Relaxed structures from a DFT study of the Ta vacancy on Si/Ta-terminated CuAl2-type Ta2Si(110)

They can include metastable forms and reference structures, such as a clean host or a free molecule. Learned potentials proposed many of the starting structures, and made any amorphous part.

A slab (Si24Ta35), relaxed in r2SCAN with the first 24 atoms held:
59
Lattice="10.0775 0 0 -5.0135 8.7418 0 0 0 24" pbc="T T F"
Si 0.633 1.093 6.5
Si 5.672 1.093 6.5
Si 1.899 3.278 6.5
Si 6.938 3.278 6.5
Si -1.874 5.464 6.5
Si 3.165 5.464 6.5
Si -0.608 7.649 6.5
Si 4.431 7.649 6.5
Ta -0.62 3.278 7.254
Ta 4.418 3.278 7.254
Ta -3.127 7.649 7.254
Ta 1.912 7.649 7.254
Ta 4.386 0.378 8.68
Ta 9.425 0.378 8.68
Ta 1.918 1.808 8.68
Ta 6.957 1.808 8.68
Ta 1.88 4.749 8.68
Ta 6.918 4.749 8.68
Ta -0.588 6.178 8.68
Ta 4.45 6.178 8.68
Ta -0.62 3.278 10.106
Ta 4.418 3.278 10.106
Ta -3.127 7.649 10.106
Ta 1.912 7.649 10.106
Si 0.627 1.092 10.883
Si 5.666 1.091 10.882
Si 1.896 3.284 10.883
Si 6.94 3.272 10.883
Si -1.867 5.464 10.883
Si 3.171 5.465 10.882
Si 4.433 7.643 10.882
Si -0.609 7.655 10.882
Ta 8.181 1.076 11.646
Ta 0.655 5.481 11.646
Ta 3.142 1.099 11.665
Ta 5.695 5.458 11.665
Ta 0.61 2.566 13.102
Ta 5.624 2.572 13.077
Ta -1.851 3.991 13.101
Ta 3.213 3.984 13.078
Ta 3.166 6.922 13.114
Ta -1.915 6.955 13.077
Ta -4.339 8.344 13.078
Ta 0.657 8.376 13.114
Ta 8.205 1.116 14.387
Ta 0.632 5.44 14.387
Ta 3.142 1.099 14.451
Ta 5.695 5.457 14.451
Si 0.611 1.106 15.299
Si 1.877 3.29 15.299
Si 6.96 3.266 15.299
Si -1.852 5.45 15.298
Si 5.688 1.127 15.415
Si 3.149 5.428 15.415
Si -0.63 7.617 15.416
Si 4.453 7.681 15.416
Ta 1.912 7.649 15.507
Ta 4.419 3.278 15.7
Ta -3.127 7.649 15.7

A slab (Si24Ta35), relaxed in r2SCAN with the first 24 atoms held:
59
Lattice="10.0775 0 0 -5.0135 8.7418 0 0 0 24" pbc="T T F"
Si 0.633 1.093 6.5
Si 5.672 1.093 6.5
Si 1.899 3.278 6.5
Si 6.938 3.278 6.5
Si -1.874 5.464 6.5
Si 3.165 5.464 6.5
Si -0.608 7.649 6.5
Si 4.431 7.649 6.5
Ta -0.62 3.278 7.254
Ta 4.418 3.278 7.254
Ta -3.127 7.649 7.254
Ta 1.912 7.649 7.254
Ta 4.386 0.378 8.68
Ta 9.425 0.378 8.68
Ta 1.918 1.808 8.68
Ta 6.957 1.808 8.68
Ta 1.88 4.749 8.68
Ta 6.918 4.749 8.68
Ta -0.588 6.178 8.68
Ta 4.45 6.178 8.68
Ta -0.62 3.278 10.106
Ta 4.418 3.278 10.106
Ta -3.127 7.649 10.106
Ta 1.912 7.649 10.106
Si 0.649 1.089 10.882
Si 5.656 1.097 10.882
Si 1.91 3.266 10.882
Si 6.939 3.281 10.876
Si -1.876 5.461 10.876
Si 3.167 5.466 10.877
Si 4.43 7.646 10.876
Si -0.619 7.661 10.882
Ta 8.191 1.093 11.638
Ta 0.645 5.464 11.638
Ta 5.684 5.464 11.634
Ta 3.152 1.092 11.793
Ta 0.559 2.595 13.043
Ta 0.732 8.332 13.042
Ta 5.683 2.546 13.08
Ta -1.848 3.989 13.104
Ta 3.153 4.012 13.081
Ta -1.863 6.916 13.08
Ta 3.138 6.939 13.105
Ta -4.393 8.382 13.081
Ta 8.191 1.092 14.414
Ta 0.646 5.463 14.414
Ta 5.684 5.464 14.42
Si 0.578 1.123 15.363
Si 5.725 1.061 15.361
Ta 4.334 3.133 15.393
Si 1.845 3.309 15.363
Si 6.93 3.305 15.386
Si -1.901 5.457 15.386
Si 3.192 5.471 15.387
Si -0.554 7.617 15.36
Si 4.438 7.622 15.387
Ta -3.043 7.795 15.393
Ta -0.624 3.28 15.702
Ta 1.914 7.647 15.705

A slab (Si24Ta35), relaxed in r2SCAN with the first 24 atoms held:
59
Lattice="10.0775 0 0 -5.0135 8.7418 0 0 0 24" pbc="T T F"
Si 0.633 1.093 6.5
Si 5.672 1.093 6.5
Si 1.899 3.278 6.5
Si 6.938 3.278 6.5
Si -1.874 5.464 6.5
Si 3.165 5.464 6.5
Si -0.608 7.649 6.5
Si 4.431 7.649 6.5
Ta -0.62 3.278 7.254
Ta 4.418 3.278 7.254
Ta -3.127 7.649 7.254
Ta 1.912 7.649 7.254
Ta 4.386 0.378 8.68
Ta 9.425 0.378 8.68
Ta 1.918 1.808 8.68
Ta 6.957 1.808 8.68
Ta 1.88 4.749 8.68
Ta 6.918 4.749 8.68
Ta -0.588 6.178 8.68
Ta 4.45 6.178 8.68
Ta -0.62 3.278 10.106
Ta 4.418 3.278 10.106
Ta -3.127 7.649 10.106
Ta 1.912 7.649 10.106
Si 0.649 1.091 10.876
Si 5.658 1.092 10.882
Si 1.899 3.292 10.889
Si 6.932 3.275 10.871
Si -1.875 5.47 10.871
Si 3.17 5.462 10.885
Si 4.444 7.623 10.888
Si -0.616 7.666 10.879
Ta 8.192 1.072 11.543
Ta 3.152 1.116 11.671
Ta 5.689 5.436 11.672
Ta 0.648 5.495 11.661
Ta -1.822 3.985 13.025
Ta 5.668 2.543 13.125
Ta 0.609 2.575 13.072
Ta 3.22 3.994 13.108
Ta 3.14 6.913 13.101
Ta -1.926 6.964 13.075
Ta 0.684 8.346 13.081
Ta -4.377 8.372 13.11
Ta 8.198 1.092 14.164
Ta 3.133 1.079 14.445
Ta 0.621 5.418 14.422
Ta 5.719 5.459 14.438
Si -1.863 5.433 15.228
Si 1.856 3.256 15.328
Si -0.657 7.617 15.325
Si 0.524 1.112 15.37
Si 5.693 1.051 15.422
Si 7.087 3.225 15.371
Si 3.156 5.434 15.432
Si 4.477 7.678 15.352
Ta 4.454 3.254 15.617
Ta 1.921 7.623 15.716
Ta 8.23 1.121 16.641
